Relaxed structures: Fm-3m MgO(100) on I-42d MgGeP2(101)

8 cells of MgO(100) on 2 of MgGeP2(101), with [03-1] along [1-1-1]; the film is strained by +1.8% and −2.9% in the plane and +0.5% along its normal. The learned potential PET-MAD placed the film on the substrate, for up to three pairs of terminations. DFT then relaxed up to 6 Å on each side of the interface, with the rest of the substrate held and the rest of the film rigid, and the same atoms of each slab alone.

The strained slab of Fm-3m MgO(100) alone (72 Mg and 72 O atoms), relaxed in r2SCAN+rVV10:
144
Lattice="2.8729 6.0232 0 -8.6186 6.0232 0 0 0 30.24" pbc="T T F"
Mg -1.445 1.351 6.715
O -2.881 2.857 6.675
O -0.008 2.857 6.675
Mg -4.318 4.363 6.715
Mg -1.445 4.363 6.715
Mg 1.428 4.363 6.715
O -5.754 5.869 6.675
O -2.881 5.869 6.675
O -0.008 5.869 6.675
Mg -7.191 7.375 6.715
Mg -4.318 7.375 6.715
Mg -1.445 7.375 6.715
O -5.754 8.881 6.675
O -2.881 8.881 6.675
Mg -4.318 10.386 6.715
O -5.754 11.892 6.675
O -1.445 1.351 8.808
Mg -2.881 2.857 8.801
Mg -0.008 2.857 8.801
O -4.318 4.363 8.808
O -1.445 4.363 8.808
O 1.428 4.363 8.808
Mg -5.754 5.869 8.801
Mg -2.881 5.869 8.801
Mg -0.008 5.869 8.801
O -7.191 7.375 8.808
O -4.317 7.375 8.808
O -1.445 7.375 8.808
Mg -5.754 8.881 8.801
Mg -2.881 8.881 8.801
O -4.317 10.386 8.808
Mg -5.754 11.892 8.801
Mg -1.444 1.351 10.912
O -2.881 2.857 10.911
O -0.008 2.857 10.911
Mg -4.317 4.363 10.912
Mg -1.445 4.363 10.912
Mg 1.428 4.363 10.912
O -5.754 5.869 10.911
O -2.881 5.869 10.911
O -0.008 5.869 10.911
Mg -7.19 7.375 10.912
Mg -4.317 7.375 10.912
Mg -1.445 7.375 10.912
O -5.754 8.881 10.911
O -2.881 8.881 10.911
Mg -4.317 10.386 10.912
O -5.754 11.892 10.911
O -1.444 1.351 13.018
Mg -2.881 2.857 13.018
Mg -0.008 2.857 13.018
O -4.317 4.363 13.018
O -1.444 4.363 13.018
O 1.429 4.363 13.018
Mg -5.754 5.869 13.018
Mg -2.881 5.869 13.018
Mg -0.008 5.869 13.018
O -7.19 7.375 13.018
O -4.317 7.375 13.018
O -1.444 7.375 13.018
Mg -5.754 8.881 13.018
Mg -2.881 8.881 13.018
O -4.317 10.386 13.018
Mg -5.754 11.892 13.018
Mg -1.444 1.351 15.12
O -2.881 2.857 15.12
O -0.008 2.857 15.12
Mg -4.317 4.363 15.12
Mg -1.444 4.363 15.12
Mg 1.429 4.363 15.12
O -5.754 5.869 15.12
O -2.881 5.869 15.12
O -0.008 5.869 15.12
Mg -7.19 7.375 15.12
Mg -4.317 7.375 15.12
Mg -1.444 7.375 15.12
O -5.754 8.881 15.12
O -2.881 8.881 15.12
Mg -4.317 10.386 15.12
O -5.754 11.892 15.12
O -1.444 1.351 17.223
Mg -2.881 2.857 17.223
Mg -0.008 2.857 17.223
O -4.317 4.363 17.223
O -1.444 4.363 17.223
O 1.429 4.363 17.223
Mg -5.754 5.869 17.223
Mg -2.881 5.869 17.223
Mg -0.008 5.869 17.223
O -7.19 7.375 17.223
O -4.317 7.375 17.223
O -1.444 7.375 17.223
Mg -5.754 8.881 17.223
Mg -2.881 8.881 17.223
O -4.317 10.386 17.223
Mg -5.754 11.892 17.223
Mg -1.446 1.351 19.328
O -2.883 2.857 19.31
O -0.01 2.857 19.31
Mg -4.319 4.363 19.328
Mg -1.446 4.363 19.328
Mg 1.427 4.363 19.328
O -5.755 5.869 19.31
O -2.882 5.869 19.31
O -0.01 5.869 19.31
Mg -7.192 7.374 19.328
Mg -4.319 7.374 19.328
Mg -1.446 7.374 19.328
O -5.755 8.88 19.31
O -2.883 8.88 19.31
Mg -4.319 10.386 19.328
O -5.755 11.892 19.31
O -1.447 1.351 21.408
Mg -2.883 2.857 21.426
Mg -0.01 2.857 21.426
O -4.32 4.363 21.408
O -1.447 4.363 21.408
O 1.426 4.362 21.408
Mg -5.756 5.869 21.426
Mg -2.883 5.869 21.426
Mg -0.01 5.869 21.426
O -7.193 7.374 21.408
O -4.32 7.374 21.408
O -1.447 7.374 21.408
Mg -5.756 8.88 21.426
Mg -2.883 8.88 21.426
O -4.32 10.386 21.408
Mg -5.756 11.892 21.426
Mg -1.447 1.351 23.519
O -2.883 2.857 23.534
O -0.01 2.857 23.534
Mg -4.32 4.363 23.519
Mg -1.447 4.363 23.519
Mg 1.426 4.363 23.519
O -5.756 5.869 23.534
O -2.883 5.869 23.534
O -0.01 5.869 23.534
Mg -7.193 7.374 23.519
Mg -4.32 7.374 23.519
Mg -1.447 7.374 23.519
O -5.756 8.88 23.534
O -2.883 8.88 23.534
Mg -4.32 10.386 23.519
O -5.756 11.892 23.534
